Relaxed structures: Pmc21 AlInN2(100) [wurtzite (11-20)] on P-4m2 Si3Ge(110) [diamond structure (100)]

1 cell of AlInN2(100) on 1 of Si3Ge(110), with [001] along [1-10]; the film is strained by +1.9% and −4.6% in the plane and +1.5% along its normal. The learned potential PET-MAD placed the film on the substrate, for up to three pairs of terminations. DFT then relaxed up to 6 Å on each side of the interface, with the rest of the substrate held and the rest of the film rigid, and the same atoms of each slab alone.

The interface (12 Al, 9 Ge, 4 H, 12 In, 24 N and 27 Si atoms), relaxed in r2SCAN+rVV10:
88
Lattice="5.4703 0 0 0 5.496 0 0 0 60.48" pbc="T T F"
H 4.9 2.248 7.745
H 3.181 0.549 7.75
Si 4.038 1.404 8.618
H 0.775 4.768 8.997
H 1.963 3.562 9.131
Ge 5.4 0.074 9.979
Si 2.776 2.713 10.037
Si 1.348 1.402 11.351
Si 4.125 4.102 11.352
Si 0.007 2.755 12.731
Ge 2.729 5.493 12.715
Si 4.098 1.408 14.086
Si 1.374 4.09 14.096
Ge 0 0 15.46
Si 2.735 2.748 15.46
Si 1.368 1.401 16.827
Si 4.103 4.095 16.827
Ge 2.735 0 18.195
Si 0 2.748 18.195
Si 4.103 1.401 19.562
Si 1.368 4.095 19.562
Ge 0 0 20.93
Si 2.735 2.748 20.93
Si 1.368 1.401 22.297
Si 4.103 4.095 22.297
Ge 2.735 0 23.665
Si 0 2.748 23.665
Si 4.103 1.401 25.032
Si 1.368 4.095 25.032
Ge 0 0 26.4
Si 2.735 2.748 26.4
Si 1.342 1.433 27.775
Si 4.095 4.082 27.771
Ge 2.698 5.49 29.093
Si 5.408 2.724 29.187
Si 4.103 1.263 30.544
Si 1.351 4.11 30.503
Si 2.771 2.774 31.772
Ge 0.352 0.283 31.976
Si 4.651 3.703 32.804
In 1.863 2.657 34.209
In 4.502 0.734 34.321
N 5.097 2.894 34.273
N 2.453 0.698 34.595
N 2.633 3.646 35.962
Al 4.513 3.593 36.034
N 5.391 5.238 35.991
Al 1.818 5.331 36.06
In 1.772 2.65 37.643
N 2.314 0.594 37.742
In 4.482 0.689 37.681
N 5.052 2.754 37.653
Al 4.497 3.503 39.349
N 2.609 3.625 39.349
N 5.342 5.178 39.35
Al 1.76 5.3 39.349
N 2.291 0.592 41.017
In 4.472 0.667 41.018
In 1.738 2.641 41.018
N 5.029 2.715 41.018
Al 4.497 3.503 42.686
N 2.609 3.625 42.686
N 5.342 5.178 42.686
Al 1.76 5.3 42.686
N 2.291 0.592 44.353
In 4.472 0.667 44.355
In 1.738 2.641 44.355
N 5.029 2.715 44.355
Al 4.497 3.503 46.023
N 2.609 3.625 46.023
N 5.342 5.178 46.023
Al 1.76 5.3 46.023
N 2.291 0.592 47.69
In 4.472 0.667 47.691
In 1.738 2.641 47.692
N 5.029 2.715 47.692
Al 4.49 3.519 49.329
Al 1.754 5.285 49.328
N 2.597 3.613 49.371
N 5.331 5.192 49.371
N 2.328 0.587 50.981
N 5.065 2.723 50.984
In 4.511 0.699 51.099
In 1.776 2.611 51.1
Al 4.427 3.709 52.43
Al 1.69 5.097 52.428
N 2.67 3.63 52.735
N 5.404 5.178 52.737

The strained slab of Pmc21 AlInN2(100) [wurtzite (11-20)] alone (12 Al, 12 In and 24 N atoms), relaxed in r2SCAN+rVV10:
48
Lattice="5.4703 0 0 0 5.496 0 0 0 32" pbc="T T F"
N 2.298 0.627 6.834
In 4.361 0.756 6.847
In 1.626 2.597 6.848
N 5.033 2.726 6.835
Al 4.474 3.522 8.435
N 2.587 3.662 8.414
N 5.322 5.188 8.414
Al 1.739 5.328 8.435
N 2.256 0.606 10.127
In 4.437 0.684 10.104
In 1.703 2.671 10.104
N 4.992 2.749 10.128
Al 4.452 3.528 11.78
N 2.564 3.649 11.78
N 5.297 5.203 11.781
Al 1.715 5.324 11.78
N 2.245 0.616 13.448
In 4.427 0.691 13.449
In 1.693 2.665 13.449
N 4.983 2.739 13.45
Al 4.452 3.528 15.117
N 2.564 3.649 15.117
N 5.297 5.203 15.118
Al 1.715 5.324 15.117
N 2.245 0.616 16.785
In 4.427 0.691 16.786
In 1.693 2.665 16.786
N 4.983 2.739 16.786
Al 4.452 3.528 18.454
N 2.564 3.649 18.454
N 5.297 5.203 18.454
Al 1.715 5.324 18.454
N 2.245 0.616 20.122
In 4.427 0.691 20.123
In 1.693 2.665 20.123
N 4.983 2.739 20.123
Al 4.445 3.543 21.761
N 2.552 3.638 21.802
N 5.285 5.216 21.803
Al 1.708 5.31 21.76
N 2.283 0.611 23.412
N 5.02 2.748 23.415
In 4.466 0.723 23.53
In 1.731 2.635 23.532
Al 4.381 3.734 24.861
Al 1.645 5.122 24.859
N 2.625 3.655 25.167
N 5.359 5.203 25.168

The interface (12 Al, 9 Ge, 4 H, 12 In, 24 N and 27 Si atoms), relaxed in r2SCAN+rVV10:
88
Lattice="5.4703 0 0 0 5.496 0 0 0 60.48" pbc="T T F"
H 3.181 0.549 7.923
H 4.9 2.248 7.917
Si 4.038 1.404 8.79
H 0.775 4.768 9.169
H 1.963 3.562 9.303
Ge 5.4 0.074 10.151
Si 2.776 2.713 10.209
Si 1.348 1.402 11.524
Si 4.125 4.102 11.524
Si 0.007 2.755 12.903
Ge 2.729 5.493 12.887
Si 4.098 1.408 14.258
Si 1.374 4.09 14.268
Ge 0 0 15.632
Si 2.735 2.748 15.632
Si 1.368 1.401 16.999
Si 4.103 4.095 16.999
Ge 2.735 0 18.367
Si 0 2.748 18.367
Si 4.103 1.401 19.734
Si 1.368 4.095 19.734
Ge 0 0 21.102
Si 2.735 2.748 21.102
Si 1.368 1.401 22.47
Si 4.103 4.095 22.47
Ge 2.735 0 23.837
Si 0 2.748 23.837
Si 4.103 1.401 25.205
Si 1.368 4.095 25.205
Ge 0 0 26.572
Si 2.735 2.748 26.572
Si 1.344 1.448 27.943
Si 4.115 4.089 27.946
Ge 2.778 0.078 29.245
Si 0 2.781 29.374
Si 1.448 4.199 30.624
Si 4.128 1.353 30.775
Si 2.521 2.68 31.989
Ge 0.129 5.453 32.185
Si 4.57 3.382 32.767
N 5.241 2.49 34.129
N 2.647 0.789 34.318
Al 1.725 2.352 34.299
Al 4.436 0.752 34.399
N 2.203 3.241 35.931
In 4.37 3.405 35.934
In 1.713 5.306 35.884
N 5.019 5.44 35.989
Al 4.417 0.721 37.626
N 2.534 0.816 37.609
N 5.258 2.393 37.575
Al 1.683 2.479 37.607
N 2.214 3.288 39.269
In 4.395 3.363 39.27
In 1.661 5.337 39.27
N 4.952 5.411 39.271
Al 4.421 0.704 40.938
N 2.532 0.825 40.938
N 5.265 2.379 40.939
Al 1.683 2.5 40.938
N 2.214 3.288 42.606
In 4.395 3.363 42.607
In 1.661 5.337 42.607
N 4.952 5.411 42.608
Al 4.421 0.704 44.275
N 2.532 0.825 44.275
N 5.265 2.379 44.276
Al 1.683 2.5 44.275
N 2.214 3.288 45.943
In 4.395 3.363 45.944
In 1.661 5.337 45.944
N 4.952 5.411 45.944
Al 4.421 0.704 47.612
N 2.532 0.825 47.612
N 5.265 2.379 47.612
Al 1.683 2.5 47.612
N 2.226 3.277 49.27
In 4.41 3.364 49.277
In 1.676 5.337 49.277
N 4.963 5.424 49.271
Al 4.441 0.705 50.955
N 2.551 0.834 50.972
N 5.286 2.373 50.972
Al 1.705 2.502 50.955
In 4.322 3.45 52.523
In 1.585 5.253 52.521
N 2.268 3.291 52.559
N 5.002 5.413 52.561

The strained slab of Pmc21 AlInN2(100) [wurtzite (11-20)] alone (12 Al, 12 In and 24 N atoms), relaxed in r2SCAN+rVV10:
48
Lattice="5.4703 0 0 0 5.496 0 0 0 32" pbc="T T F"
N 2.615 0.904 6.82
N 5.351 2.456 6.82
Al 4.374 0.984 7.123
Al 1.639 2.376 7.123
In 4.459 3.47 8.466
In 1.724 5.386 8.466
N 5.015 0.006 8.582
N 2.28 3.355 8.582
Al 4.446 0.798 10.235
N 2.554 0.892 10.194
N 5.288 2.469 10.195
Al 1.71 2.562 10.234
N 2.245 3.367 11.876
In 4.427 3.442 11.877
In 1.693 5.416 11.877
N 4.983 5.49 11.877
Al 4.452 0.782 13.545
N 2.564 0.904 13.545
N 5.297 2.458 13.546
Al 1.715 2.579 13.545
N 2.245 3.367 15.213
In 4.427 3.442 15.214
In 1.693 5.416 15.214
N 4.983 5.49 15.214
Al 4.452 0.782 16.882
N 2.564 0.904 16.882
N 5.297 2.458 16.882
Al 1.715 2.579 16.882
N 2.245 3.367 18.549
In 4.427 3.442 18.55
In 1.693 5.416 18.551
N 4.983 5.49 18.551
Al 4.452 0.782 20.219
N 2.564 0.904 20.219
N 5.297 2.458 20.219
Al 1.715 2.579 20.219
N 4.994 0.006 21.878
N 2.257 3.356 21.877
In 4.441 3.442 21.884
In 1.707 5.416 21.884
Al 4.473 0.783 23.562
N 2.583 0.913 23.579
N 5.317 2.451 23.579
Al 1.736 2.581 23.562
In 4.353 3.528 25.129
In 1.617 5.332 25.128
N 2.3 3.37 25.166
N 5.034 5.492 25.168
